Relaxed structures from a DFT study of gaseous Co(allyl)(CO)2; name: (allyl)dicarbonylcobalt

They can include metastable forms and fragments. An ion may have rearranged or come apart. Learned potentials proposed many of the starting structures.

The cation of Co(allyl)(CO)2 (5 C, 1 Co, 5 H and 2 O atoms, charge +1, doublet), relaxed in ωB97X-D3(BJ):
13
pbc="F F F"
Co 0.281 -0.316 0.488
C -0.915 1.289 0.017
C -1.048 0.289 -0.962
C 0.116 -0.228 -1.56
H -0.116 2.039 -0.078
H -1.775 1.587 0.623
H -1.98 -0.288 -1.017
H 0.065 -1.12 -2.19
H 0.973 0.437 -1.744
C 0.284 0.134 2.319
O 0.273 0.43 3.403
C 1.544 -1.713 0.395
O 2.299 -2.54 0.307

The anion of Co(allyl)(CO)2 (5 C, 1 Co, 5 H and 2 O atoms, charge -1, doublet), relaxed in ωB97X-D3(BJ):
13
pbc="F F F"
Co 0.104 -0.344 0.757
C -1.503 0.82 0.005
C -0.77 0.097 -0.979
C 0.618 0.349 -1.19
H -1.264 1.872 0.199
H -2.549 0.542 0.184
H -1.243 -0.761 -1.473
H 1.159 -0.273 -1.913
H 1.004 1.369 -1.08
C 1.138 0.527 1.874
O 1.938 1.043 2.547
C 0.508 -2.072 0.613
O 0.861 -3.169 0.455
